Relaxed structures from a DFT study of interstitial Ta at the Frank partial of interstitial type in Si (Fd-3m)

They can include metastable forms and reference structures, such as a clean host or a free molecule. Learned potentials proposed many of the starting structures, and made any amorphous part.

The defect in the dipole's cell (Si624Ta, charge +1), relaxed in r2SCAN:
625
Lattice="20.0514 -20.3168 -0.0005 20.2121 20.3168 -0.0013 0 0 15.3992" pbc="T T T"
Si 25.353 -12.401 0.013
Si 25.373 -10.06 0.043
Si 18.655 -9.758 0.016
Si 14.124 -9.159 0.006
Si 20.906 -9.005 0.03
Si 14.143 -6.768 0.04
Si 23.299 5.957 0.033
Si 18.801 9.018 0.028
Si 21.044 9.781 0.006
Si 14.332 10.03 0.048
Si 14.353 12.37 0.017
Si 27.658 -9.546 0.082
Si 27.669 -7.169 0.087
Si 20.94 -6.652 0.062
Si 29.957 -6.698 0.079
Si 23.223 -5.957 0.074
Si 16.379 -5.9 0.059
Si 29.981 -4.354 0.106
Si 23.279 -3.573 0.1
Si 16.391 -3.521 0.104
Si 25.579 -2.852 0.113
Si 11.807 -2.81 0.114
Si 18.668 -2.74 0.105
Si 20.924 0.391 0.122
Si 21.001 2.764 0.088
Si 27.762 3.129 0.106
Si 16.446 3.595 0.118
Si 23.263 3.578 0.066
Si 16.494 5.969 0.083
Si 9.777 6.549 0.119
Si 18.769 6.668 0.059
Si 12.046 7.114 0.103
Si 12.05 9.488 0.083
Si 18.673 -0.367 0.15
Si 25.4 -0.414 0.18
Si 14.162 2.881 0.151
Si 9.754 4.154 0.167
Si 14.176 0.464 0.263
Si 11.915 -0.298 0.419
Si 27.381 0.802 0.706
Si 8.301 -1.333 1.477
Si 6.014 -1.132 1.605
Ta 29.208 -0.595 1.641
Si 31.239 1.285 1.637
Si 5.948 1.128 1.661
Si 33.565 1.097 1.719
Si 22.09 18.355 1.746
Si 19.735 -19.147 1.774
Si 6.392 -4.755 1.844
Si 8.511 -3.627 1.841
Si 35.854 -1.959 1.792
Si 33.728 -1.16 1.764
Si 3.838 1.958 1.752
Si 37.797 1.977 1.768
Si 22.136 16.015 1.842
Si 19.942 19.16 1.773
Si 24.112 -16.06 1.875
Si 17.554 -15.997 1.858
Si 19.749 -15.2 1.868
Si 26.439 -13.257 1.937
Si 13.069 -13.212 1.882
Si 19.754 -12.868 1.903
Si 15.258 -12.237 1.898
Si 21.991 -12.138 1.918
Si 15.276 -9.875 1.928
Si 10.817 -9.547 1.895
Si 17.507 -9.019 1.944
Si 10.864 -7.174 1.888
Si 33.356 -4.78 1.913
Si 35.638 -4.265 1.884
Si 31.14 3.646 1.863
Si 6.357 4.737 1.897
Si 33.285 4.766 1.859
Si 26.641 6.279 1.926
Si 28.829 7.283 1.889
Si 22.19 9.052 1.936
Si 28.889 9.648 1.889
Si 24.413 9.923 1.917
Si 17.716 12.145 1.919
Si 24.43 12.274 1.886
Si 19.945 12.886 1.898
Si 13.271 13.214 1.946
Si 26.618 13.238 1.867
Si 19.945 15.216 1.863
Si 28.745 -10.458 2.013
Si 22.022 -9.8 1.952
Si 24.301 -9.172 1.968
Si 31.025 -7.56 2.02
Si 24.341 -6.801 1.992
Si 17.53 -6.657 1.979
Si 26.628 -6.182 2.005
Si 12.989 -6.023 1.968
Si 19.794 -5.881 1.99
Si 26.723 -3.754 2.009
Si 12.976 -3.59 2.03
Si 19.829 -3.518 2.024
Si 29.057 -3.192 1.979
Si 22.119 -2.777 2.026
Si 15.238 -2.739 2.037
Si 22.023 -0.402 2.049
Si 17.587 2.795 2.046
Si 24.4 2.823 2
Si 19.868 3.537 2.022
Si 26.577 3.92 1.972
Si 19.908 5.899 1.988
Si 13.111 6.187 2.032
Si 22.162 6.693 1.968
Si 15.39 6.811 2.007
Si 8.693 7.482 2.029
Si 15.418 9.172 1.976
Si 17.689 9.811 1.952
Si 10.97 10.393 2.016
Si 17.566 0.42 2.101
Si 24.233 0.408 2.055
Si 10.788 3.149 2.127
Si 13.069 3.784 2.068
Si 15.304 -0.346 2.163
Si 10.876 0.714 2.421
Si 27.42 0.905 3.176
Si 8.823 -0.064 3.34
Si 5.034 -1.92 3.552
Si 30.961 0.028 3.649
Si 7.146 1.597 3.582
Si 34.627 1.927 3.618
Si 20.748 -18.34 3.702
Si 32.607 -1.659 3.718
Si 2.879 -1.153 3.661
Si 36.858 -1.149 3.706
Si 2.836 1.159 3.676
Si 36.791 1.164 3.678
Si 18.943 18.352 3.705
Si 20.824 -15.999 3.788
Si 23.041 -15.261 3.802
Si 16.456 -15.23 3.785
Si 16.429 -12.906 3.819
Si 23.077 -12.948 3.84
Si 18.645 -12.095 3.831
Si 11.964 -10.208 3.821
Si 7.577 -7.678 3.801
Si 9.715 -6.527 3.806
Si 5.187 -4.208 3.76
Si 9.734 -4.139 3.79
Si 32.272 -3.942 3.844
Si 27.789 3.172 3.824
Si 7.438 3.88 3.819
Si 34.496 4.223 3.775
Si 29.958 4.252 3.792
Si 29.989 6.628 3.805
Si 32.13 7.749 3.807
Si 27.739 10.278 3.823
Si 21.055 12.12 3.826
Si 16.627 12.944 3.842
Si 23.264 12.937 3.811
Si 16.66 15.258 3.809
Si 23.23 15.255 3.772
Si 18.87 16.01 3.785
Si 25.357 -12.394 3.861
Si 25.378 -10.05 3.891
Si 18.66 -9.751 3.865
Si 27.663 -9.527 3.929
Si 14.127 -9.154 3.856
Si 20.912 -8.997 3.879
Si 27.673 -7.142 3.932
Si 14.146 -6.764 3.89
Si 20.951 -6.642 3.908
Si 29.948 -6.606 3.949
Si 16.383 -5.897 3.908
Si 23.239 -5.944 3.917
Si 23.312 -3.555 3.939
Si 25.629 -2.823 3.931
Si 25.489 -0.368 3.903
Si 23.281 3.571 3.941
Si 16.495 5.97 3.935
Si 23.309 5.95 3.9
Si 18.77 6.669 3.913
Si 25.524 6.872 3.902
Si 18.801 9.018 3.88
Si 25.563 9.246 3.862
Si 12.049 9.489 3.939
Si 21.045 9.781 3.861
Si 14.331 10.03 3.9
Si 14.354 12.37 3.872
Si 29.959 -4.222 3.952
Si 16.397 -3.518 3.953
Si 11.807 -2.81 3.966
Si 18.677 -2.737 3.955
Si 18.706 -0.365 4.021
Si 20.973 0.388 4.008
Si 21.018 2.761 3.952
Si 14.163 2.882 4.002
Si 16.448 3.596 3.972
Si 9.753 4.155 4.018
Si 9.776 6.55 3.969
Si 12.045 7.115 3.955
Si 28.783 -0.716 4.141
Si 14.175 0.464 4.116
Si 11.914 -0.298 4.271
Si 8.295 -1.332 5.327
Si 6.007 -1.132 5.455
Si 5.943 1.129 5.512
Si 31.492 1.404 5.5
Si 19.733 -19.144 5.623
Si 35.902 -1.972 5.642
Si 33.805 -1.133 5.621
Si 33.756 1.133 5.572
Si 3.832 1.959 5.603
Si 37.794 1.98 5.618
Si 22.089 18.359 5.598
Si 19.942 19.163 5.627
Si 24.11 -16.059 5.725
Si 17.549 -15.995 5.707
Si 19.746 -15.202 5.717
Si 13.084 -13.194 5.731
Si 15.269 -12.223 5.748
Si 10.816 -9.562 5.748
Si 10.864 -7.184 5.74
Si 6.391 -4.753 5.696
Si 35.647 -4.268 5.735
Si 8.509 -3.626 5.692
Si 31.174 3.696 5.706
Si 6.355 4.739 5.746
Si 33.304 4.797 5.707
Si 28.836 7.238 5.75
Si 28.89 9.616 5.746
Si 24.429 12.278 5.745
Si 19.944 12.888 5.748
Si 26.617 13.24 5.722
Si 19.946 15.218 5.712
Si 22.135 16.02 5.691
Si 26.439 -13.254 5.786
Si 19.752 -12.871 5.752
Si 21.987 -12.143 5.767
Si 15.283 -9.866 5.778
Si 22.017 -9.807 5.801
Si 24.293 -9.181 5.817
Si 17.513 -9.012 5.793
Si 24.324 -6.816 5.843
Si 17.538 -6.65 5.827
Si 12.988 -6.028 5.819
Si 19.804 -5.873 5.837
Si 33.358 -4.774 5.768
Si 19.911 5.897 5.841
Si 26.705 6.1 5.809
Si 22.167 6.689 5.827
Si 22.191 9.05 5.791
Si 15.418 9.171 5.826
Si 17.688 9.812 5.802
Si 24.411 9.928 5.785
Si 17.716 12.146 5.769
Si 13.272 13.221 5.799
Si 28.744 -10.449 5.86
Si 31.022 -7.534 5.869
Si 26.604 -6.2 5.857
Si 26.655 -3.784 5.887
Si 12.977 -3.593 5.879
Si 19.847 -3.509 5.868
Si 22.146 -2.775 5.87
Si 15.24 -2.74 5.886
Si 22.184 -0.397 5.904
Si 24.471 0.393 5.921
Si 17.592 2.793 5.898
Si 24.462 2.788 5.857
Si 19.875 3.534 5.877
Si 26.704 3.666 5.865
Si 13.068 3.783 5.917
Si 13.11 6.184 5.881
Si 15.388 6.811 5.857
Si 8.693 7.488 5.877
Si 10.966 10.41 5.862
Si 28.974 -3.339 6.016
Si 15.306 -0.347 6.013
Si 17.571 0.418 5.953
Si 10.787 3.149 5.976
Si 10.872 0.714 6.271
Si 29.007 -0.985 6.47
Si 8.82 -0.062 7.189
Si 30.962 0.031 7.312
Si 5.03 -1.917 7.404
Si 7.141 1.598 7.431
Si 32.617 -1.626 7.534
Si 2.875 -1.149 7.515
Si 2.828 1.161 7.529
Si 34.69 1.943 7.511
Si 20.738 -18.341 7.558
Si 20.819 -15.999 7.639
Si 16.457 -15.225 7.638
Si 5.185 -4.205 7.611
Si 9.734 -4.143 7.639
Si 36.866 -1.149 7.571
Si 36.834 1.165 7.557
Si 34.499 4.234 7.632
Si 27.791 12.629 7.649
Si 23.228 15.262 7.622
Si 18.873 16.01 7.635
Si 18.948 18.352 7.564
Si 23.038 -15.263 7.653
Si 16.43 -12.903 7.671
Si 23.074 -12.95 7.69
Si 25.354 -12.396 7.711
Si 18.644 -12.097 7.682
Si 11.961 -10.227 7.673
Si 25.375 -10.054 7.742
Si 18.656 -9.756 7.716
Si 14.124 -9.162 7.706
Si 20.905 -9.008 7.729
Si 14.146 -6.769 7.739
Si 9.715 -6.532 7.655
Si 32.28 -3.915 7.69
Si 7.437 3.881 7.667
Si 29.957 4.175 7.659
Si 23.326 5.927 7.747
Si 29.984 6.568 7.664
Si 25.556 6.813 7.738
Si 32.123 7.724 7.659
Si 18.8 9.018 7.729
Si 25.578 9.206 7.701
Si 21.042 9.783 7.71
Si 14.33 10.03 7.749
Si 27.742 10.265 7.672
Si 21.054 12.122 7.676
Si 14.355 12.37 7.721
Si 16.628 12.943 7.693
Si 23.259 12.945 7.661
Si 16.665 15.256 7.66
Si 27.66 -9.531 7.78
Si 27.668 -7.147 7.788
Si 20.937 -6.656 7.761
Si 29.954 -6.65 7.834
Si 23.218 -5.97 7.773
Si 16.384 -5.898 7.756
Si 23.267 -3.592 7.803
Si 16.402 -3.519 7.8
Si 25.556 -2.891 7.822
Si 11.807 -2.813 7.814
Si 18.685 -2.738 7.799
Si 21.025 0.38 7.834
Si 21.04 2.753 7.797
Si 27.903 2.82 7.776
Si 14.162 2.879 7.849
Si 23.314 3.545 7.788
Si 16.446 3.595 7.818
Si 16.494 5.968 7.783
Si 9.774 6.551 7.817
Si 18.768 6.669 7.761
Si 12.043 7.115 7.8
Si 12.049 9.49 7.781
Si 29.985 -4.282 7.908
Si 25.549 -0.466 7.899
Si 18.738 -0.367 7.854
Si 9.751 4.156 7.866
Si 14.173 0.462 7.962
Si 11.912 -0.3 8.118
Si 27.81 0.275 8.11
Si 8.296 -1.332 9.175
Si 6.009 -1.13 9.305
Si 31.403 1.33 9.288
Si 5.938 1.129 9.362
Si 33.687 1.128 9.395
Si 19.74 -19.143 9.493
Si 6.39 -4.754 9.543
Si 8.509 -3.626 9.54
Si 35.878 -1.967 9.497
Si 33.775 -1.133 9.466
Si 3.825 1.958 9.456
Si 37.806 1.981 9.498
Si 22.133 16.025 9.541
Si 22.087 18.363 9.455
Si 19.939 19.164 9.489
Si 24.108 -16.061 9.575
Si 17.547 -15.994 9.561
Si 19.744 -15.203 9.57
Si 26.437 -13.257 9.636
Si 13.078 -13.21 9.583
Si 19.75 -12.872 9.604
Si 15.262 -12.232 9.599
Si 21.986 -12.145 9.618
Si 15.278 -9.874 9.629
Si 10.814 -9.57 9.597
Si 17.508 -9.018 9.644
Si 10.865 -7.19 9.588
Si 33.366 -4.769 9.607
Si 35.652 -4.268 9.583
Si 31.178 3.639 9.562
Si 6.354 4.737 9.596
Si 33.294 4.779 9.567
Si 28.837 7.217 9.598
Si 22.192 9.046 9.633
Si 28.891 9.599 9.594
Si 17.687 9.811 9.65
Si 24.414 9.919 9.612
Si 17.716 12.145 9.618
Si 24.43 12.273 9.582
Si 19.943 12.889 9.597
Si 13.273 13.222 9.645
Si 26.617 13.239 9.566
Si 19.947 15.219 9.562
Si 28.744 -10.456 9.71
Si 22.013 -9.81 9.652
Si 24.29 -9.187 9.67
Si 31.032 -7.575 9.729
Si 24.318 -6.823 9.697
Si 17.53 -6.657 9.678
Si 26.601 -6.214 9.717
Si 12.988 -6.031 9.667
Si 19.794 -5.882 9.69
Si 26.639 -3.805 9.748
Si 12.978 -3.596 9.727
Si 19.83 -3.518 9.724
Si 22.121 -2.789 9.733
Si 15.241 -2.742 9.732
Si 17.593 2.792 9.74
Si 24.47 2.752 9.715
Si 19.877 3.531 9.714
Si 26.735 3.588 9.715
Si 19.912 5.895 9.683
Si 26.72 6.046 9.657
Si 13.11 6.182 9.726
Si 22.168 6.685 9.663
Si 15.387 6.81 9.703
Si 8.691 7.483 9.727
Si 15.417 9.169 9.673
Si 10.972 10.381 9.716
Si 28.924 -3.197 9.826
Si 22.146 -0.411 9.776
Si 17.579 0.416 9.784
Si 24.417 0.354 9.81
Si 10.786 3.148 9.824
Si 13.067 3.781 9.763
Si 15.311 -0.348 9.852
Si 10.871 0.714 10.117
Si 28.799 -0.752 10.221
Si 8.821 -0.062 11.036
Si 30.843 0.029 11.13
Si 5.035 -1.917 11.254
Si 7.143 1.597 11.278
Si 20.742 -18.341 11.423
Si 32.532 -1.623 11.354
Si 2.88 -1.151 11.369
Si 36.846 -1.149 11.423
Si 2.831 1.16 11.388
Si 36.781 1.163 11.409
Si 34.616 1.922 11.352
Si 18.934 18.352 11.422
Si 20.821 -15.999 11.49
Si 23.039 -15.263 11.503
Si 16.45 -15.233 11.493
Si 23.074 -12.951 11.541
Si 16.424 -12.91 11.522
Si 18.639 -12.102 11.533
Si 11.959 -10.231 11.523
Si 9.715 -6.531 11.501
Si 5.185 -4.205 11.459
Si 9.734 -4.143 11.486
Si 32.276 -3.92 11.522
Si 7.437 3.88 11.517
Si 29.945 4.152 11.507
Si 34.49 4.22 11.489
Si 29.986 6.553 11.514
Si 32.12 7.719 11.509
Si 25.572 9.216 11.532
Si 27.74 10.267 11.513
Si 21.053 12.122 11.522
Si 27.79 12.63 11.494
Si 16.63 12.942 11.543
Si 23.258 12.947 11.498
Si 16.668 15.255 11.508
Si 23.227 15.263 11.467
Si 18.874 16.01 11.486
Si 25.354 -12.399 11.562
Si 25.375 -10.057 11.593
Si 18.651 -9.761 11.566
Si 27.661 -9.539 11.632
Si 14.122 -9.165 11.556
Si 20.901 -9.013 11.58
Si 27.666 -7.158 11.64
Si 14.143 -6.772 11.589
Si 20.931 -6.662 11.612
Si 29.944 -6.633 11.642
Si 23.211 -5.977 11.626
Si 16.379 -5.901 11.607
Si 21.022 2.755 11.64
Si 23.293 3.552 11.618
Si 23.316 5.932 11.587
Si 16.492 5.968 11.629
Si 18.766 6.669 11.604
Si 25.543 6.828 11.552
Si 18.798 9.019 11.575
Si 12.055 9.469 11.631
Si 21.04 9.783 11.552
Si 14.333 10.026 11.597
Si 14.358 12.367 11.566
Si 29.975 -4.252 11.677
Si 23.256 -3.601 11.659
Si 16.392 -3.522 11.652
Si 25.545 -2.901 11.686
Si 11.808 -2.813 11.661
Si 18.671 -2.741 11.652
Si 18.704 -0.37 11.702
Si 20.973 0.382 11.68
Si 27.88 2.799 11.687
Si 14.161 2.88 11.696
Si 16.445 3.595 11.662
Si 9.751 4.153 11.716
Si 9.775 6.547 11.667
Si 12.047 7.102 11.651
Si 25.505 -0.477 11.79
Si 14.173 0.462 11.804
Si 11.913 -0.3 11.963
Si 27.756 0.23 12.152
Si 8.301 -1.331 13.024
Si 31.304 1.305 13.138
Si 6.014 -1.132 13.155
Si 5.95 1.128 13.213
Si 19.715 -19.145 13.343
Si 35.834 -1.964 13.34
Si 33.713 -1.142 13.289
Si 33.606 1.119 13.252
Si 3.841 1.958 13.306
Si 37.77 1.975 13.347
Si 22.089 18.357 13.303
Si 19.941 19.162 13.336
Si 24.111 -16.06 13.425
Si 17.548 -15.999 13.411
Si 19.745 -15.205 13.42
Si 13.071 -13.215 13.433
Si 15.258 -12.236 13.45
Si 10.814 -9.563 13.443
Si 10.863 -7.185 13.437
Si 6.392 -4.751 13.39
Si 33.365 -4.779 13.443
Si 35.647 -4.27 13.427
Si 8.511 -3.625 13.388
Si 31.152 3.632 13.424
Si 6.356 4.736 13.446
Si 33.283 4.768 13.422
Si 28.834 7.234 13.435
Si 28.889 9.614 13.439
Si 24.403 9.939 13.441
Si 24.426 12.286 13.421
Si 19.945 12.886 13.447
Si 26.616 13.243 13.41
Si 19.946 15.217 13.414
Si 22.135 16.018 13.393
Si 26.439 -13.258 13.486
Si 19.749 -12.874 13.454
Si 21.985 -12.146 13.468
Si 15.275 -9.876 13.479
Si 22.014 -9.81 13.502
Si 24.291 -9.187 13.52
Si 17.505 -9.021 13.494
Si 31.031 -7.577 13.543
Si 24.322 -6.822 13.547
Si 17.527 -6.659 13.529
Si 12.986 -6.029 13.517
Si 19.791 -5.883 13.541
Si 26.656 3.704 13.51
Si 19.903 5.9 13.529
Si 26.686 6.126 13.486
Si 22.157 6.693 13.503
Si 22.187 9.053 13.477
Si 15.418 9.17 13.524
Si 17.689 9.81 13.501
Si 10.972 10.38 13.549
Si 17.717 12.145 13.47
Si 13.272 13.214 13.486
Si 28.745 -10.461 13.56
Si 26.606 -6.215 13.569
Si 26.672 -3.802 13.59
Si 12.974 -3.594 13.577
Si 19.822 -3.52 13.575
Si 28.997 -3.283 13.637
Si 22.11 -2.785 13.582
Si 15.236 -2.741 13.584
Si 22.078 -0.407 13.618
Si 17.553 0.419 13.632
Si 24.318 0.384 13.629
Si 17.582 2.794 13.588
Si 24.423 2.784 13.555
Si 19.863 3.537 13.559
Si 13.07 3.78 13.616
Si 13.112 6.181 13.581
Si 15.389 6.809 13.554
Si 8.693 7.48 13.577
Si 15.295 -0.347 13.702
Si 10.788 3.148 13.674
Si 10.878 0.713 13.968
Si 28.766 -0.98 14.33
Si 8.827 -0.065 14.888
Si 30.868 -0.062 14.997
Si 5.038 -1.92 15.102
Si 7.151 1.597 15.131
Si 32.565 -1.688 15.238
Si 2.885 -1.153 15.214
Si 2.838 1.158 15.228
Si 34.562 1.913 15.208
Si 20.75 -18.341 15.256
Si 20.824 -16 15.339
Si 16.453 -15.236 15.34
Si 7.576 -7.676 15.342
Si 5.188 -4.208 15.309
Si 9.734 -4.138 15.336
Si 36.832 -1.152 15.259
Si 36.743 1.161 15.262
Si 34.492 4.215 15.334
Si 23.231 15.255 15.32
Si 18.867 16.01 15.335
Si 18.924 18.353 15.259
Si 23.041 -15.263 15.353
Si 23.074 -12.951 15.39
Si 16.424 -12.912 15.37
Si 18.64 -12.1 15.382
Si 11.961 -10.214 15.372
Si 9.714 -6.526 15.35
Si 32.272 -3.977 15.371
Si 7.44 3.881 15.368
Si 29.94 4.222 15.357
Si 29.986 6.61 15.366
Si 25.505 6.899 15.379
Si 32.125 7.74 15.358
Si 25.553 9.265 15.367
Si 27.737 10.282 15.357
Si 21.056 12.12 15.374
Si 16.626 12.945 15.392
Si 23.264 12.936 15.354
Si 16.658 15.259 15.359
